Relaxed structures: P-4m2 HgCdTe2(112) [zincblende (110)] on Fm-3m CeO2(110)

1 cell of HgCdTe2(112) on 3 of CeO2(110), with [1-10] along [1-1-2]; the film is strained by +1.9% and +1.6% in the plane and −1.6% along its normal. The learned potential PET-MAD placed the film on the substrate, for up to three pairs of terminations. DFT then relaxed up to 6 Å on each side of the interface, with the rest of the substrate held and the rest of the film rigid, and the same atoms of each slab alone.

The interface (10 Cd, 30 Ce, 10 Hg, 60 O and 20 Te atoms), relaxed in r2SCAN+rVV10:
130
Lattice="3.8341 5.4222 0 -7.6681 5.4222 0 0 0 53.76" pbc="T T F"
O 0 1.415 6.792
O -3.842 3.987 6.796
O -0.008 3.988 6.796
O -3.834 6.837 6.792
O 0 6.837 6.792
O -3.843 9.41 6.796
Ce -1.916 2.706 6.92
Ce -5.75 8.128 6.92
Ce -1.916 8.128 6.92
Ce -3.833 5.419 8.556
Ce 0.001 5.419 8.556
Ce -3.833 10.841 8.556
O -1.915 1.36 8.667
O -1.917 4.057 8.667
O 1.917 4.057 8.667
O -5.748 6.782 8.667
O -1.915 6.782 8.667
O -1.917 9.479 8.667
O 0.001 1.354 10.583
Ce -1.917 2.711 10.627
Ce 1.918 2.711 10.627
O -3.835 4.06 10.582
O -0.001 4.06 10.582
O -3.833 6.776 10.583
O 0.001 6.776 10.583
Ce -1.916 8.133 10.627
O -3.835 9.482 10.582
Ce 0 0 12.491
O -1.917 1.356 12.491
O -5.751 4.067 12.491
O -1.917 4.067 12.491
O 1.917 4.067 12.491
Ce -3.834 5.422 12.491
Ce 0 5.422 12.491
O -5.751 6.778 12.491
O -1.917 6.778 12.491
O 0 1.356 14.408
Ce -1.917 2.711 14.408
Ce 1.917 2.711 14.408
O -3.834 4.067 14.408
O 0 4.067 14.408
O -3.834 6.778 14.408
O 0 6.778 14.408
Ce -1.917 8.133 14.408
O -3.834 9.489 14.408
Ce 0 0 16.325
O -1.917 1.356 16.325
O -5.751 4.067 16.325
O -1.917 4.067 16.325
O 1.917 4.067 16.325
Ce -3.834 5.422 16.325
Ce 0 5.422 16.325
O -5.751 6.778 16.325
O -1.917 6.778 16.325
O 0 1.356 18.242
Ce -1.917 2.711 18.242
Ce 1.917 2.711 18.242
O -3.834 4.067 18.242
O 0 4.067 18.242
O -3.834 6.778 18.242
O 0 6.778 18.242
Ce -1.917 8.133 18.242
O -3.834 9.489 18.242
O -1.93 4.062 20.144
Ce -7.664 5.424 20.134
Ce -3.834 5.425 20.14
Ce -0.002 5.423 20.137
O -5.762 6.774 20.137
O -1.919 1.361 20.157
O -5.723 4.065 20.165
O 1.901 4.077 20.175
O -1.903 6.773 20.175
O -3.878 6.78 22.045
O -0.016 1.354 22.052
Ce -1.906 2.708 22.121
Ce 1.905 2.721 22.137
O -3.771 4.096 22.133
O -0.104 4.087 22.08
O 0.063 6.785 22.103
Ce -1.912 8.127 22.133
O -3.796 9.481 22.058
O 1.859 4.192 23.807
O -1.977 6.673 23.816
Ce -0.007 5.433 23.892
Ce -3.876 5.472 23.878
O -5.738 6.718 23.947
Ce -3.827 10.831 23.854
O -5.713 4.105 23.993
O -1.817 1.38 24.061
O -1.866 4.111 24.252
Cd -1.737 2.672 25.919
Hg -2.272 8.801 26.468
Te -0.361 6.965 26.76
Te 3.277 4.924 26.949
Te -4.428 5.656 28.396
Te -0.555 3.067 28.488
Hg -5.365 8.258 28.697
Cd -1.701 5.585 28.919
Hg -1.561 1.722 30.88
Cd -5.357 4.461 30.864
Te -0.579 7.195 30.877
Te -4.373 9.9 30.868
Te -0.528 3.115 33.141
Cd -5.346 8.52 33.137
Te -4.402 5.832 33.151
Hg -1.55 5.781 33.154
Cd -1.501 1.734 35.411
Hg -5.374 4.418 35.428
Te -0.517 7.174 35.415
Te -4.391 9.891 35.425
Te -0.546 3.105 37.699
Te -4.34 5.81 37.689
Cd -1.49 5.793 37.685
Hg -5.363 8.477 37.702
Hg -1.518 1.691 39.975
Cd -5.313 4.43 39.959
Te -0.535 7.164 39.972
Te -4.329 9.869 39.963
Te -0.484 3.084 42.236
Te -4.358 5.801 42.246
Hg -1.507 5.75 42.249
Cd -5.302 8.489 42.232
Te -0.474 7.209 44.483
Te -4.319 9.895 44.495
Cd -1.455 1.74 44.564
Hg -5.277 4.497 44.631
Cd -1.734 5.407 46.184
Hg -5.61 8.128 46.224
Te -0.616 2.97 46.962
Te -4.4 5.721 46.998

The strained slab of P-4m2 HgCdTe2(112) [zincblende (110)] alone (10 Cd, 10 Hg and 20 Te atoms), relaxed in r2SCAN+rVV10:
40
Lattice="3.8341 5.4222 0 -7.6681 5.4222 0 0 0 34.56" pbc="T T F"
Te -0.604 7.09 6.885
Te -4.446 9.848 6.856
Hg -5.634 4.054 7.643
Cd -1.786 1.394 7.684
Cd -1.511 5.859 9.25
Hg -5.31 8.597 9.211
Te -4.365 5.884 9.341
Te -0.515 3.186 9.376
Hg -1.565 1.734 11.602
Cd -5.361 4.473 11.585
Te -0.583 7.208 11.599
Te -4.377 9.912 11.589
Te -0.532 3.127 13.863
Te -4.406 5.844 13.873
Hg -1.554 5.793 13.876
Cd -5.35 8.532 13.859
Cd -1.505 1.746 16.133
Hg -5.378 4.43 16.149
Te -0.521 7.186 16.137
Te -4.395 9.903 16.146
Te -0.55 3.118 18.42
Te -4.344 5.823 18.41
Cd -1.494 5.805 18.406
Hg -5.367 8.489 18.423
Hg -1.522 1.704 20.697
Cd -5.317 4.442 20.68
Te -0.539 7.177 20.694
Te -4.333 9.882 20.684
Te -0.488 3.096 22.958
Te -4.362 5.814 22.967
Hg -1.511 5.763 22.97
Cd -5.306 8.501 22.954
Te -0.478 7.221 25.205
Te -4.323 9.908 25.217
Cd -1.459 1.753 25.285
Hg -5.28 4.509 25.353
Cd -1.738 5.42 26.906
Hg -5.614 8.14 26.945
Te -0.62 2.983 27.683
Te -4.404 5.733 27.72
